Relaxed crystal structures

Ba5SnBr6 (C2/m), relaxed in r2SCAN+rVV10:
{"group": "C2/m", "cell": {"a": 15.516, "b": 6.686, "c": 10.586, "beta": 97.4}, "sites": [["Sn", "2a", 0, 0, 0], ["Ba", "2b", 0, 0.5, 0], ["Ba", "4i", 0.2006, 0, 0.1593], ["Ba", "4i", 0.0747, 0, 0.714], ["Br", "4i", 0.7199, 0, 0.1273], ["Br", "4i", 0.5905, 0, 0.7283], ["Br", "4i", 0.1237, 0, 0.4243]]}

Sr5SnBr6 (C2/m), relaxed in r2SCAN+rVV10:
{"group": "C2/m", "cell": {"a": 14.7, "b": 6.335, "c": 9.978, "beta": 97.99}, "sites": [["Sn", "2a", 0, 0, 0], ["Sr", "2b", 0, 0.5, 0], ["Sr", "4i", 0.2015, 0, 0.1595], ["Sr", "4i", 0.0694, 0, 0.7129], ["Br", "4i", 0.722, 0, 0.1344], ["Br", "4i", 0.5917, 0, 0.721], ["Br", "4i", 0.1303, 0, 0.4325]]}

Ca5SnBr6 (C2/m), relaxed in r2SCAN+rVV10:
{"group": "C2/m", "cell": {"a": 13.887, "b": 6.013, "c": 9.445, "beta": 97.93}, "sites": [["Sn", "2a", 0, 0, 0], ["Ca", "2b", 0, 0.5, 0], ["Ca", "4i", 0.2017, 0, 0.1581], ["Ca", "4i", 0.0672, 0, 0.7121], ["Br", "4i", 0.7216, 0, 0.139], ["Br", "4i", 0.5919, 0, 0.717], ["Br", "4i", 0.1329, 0, 0.4347]]}

Sr5SnBr6 (C2/m), relaxed in r2SCAN+rVV10:
{"group": "C2/m", "cell": {"a": 14.624, "b": 4.652, "c": 13.608, "beta": 94.43}, "sites": [["Sn", "2a", 0, 0, 0], ["Sr", "2d", 0, 0.5, 0.5], ["Sr", "4i", 0.6371, 0, 0.072], ["Sr", "4i", 0.9281, 0, 0.212], ["Br", "4i", 0.2829, 0, 0.155], ["Br", "4i", 0.5597, 0, 0.2901], ["Br", "4i", 0.8745, 0, 0.4287]]}
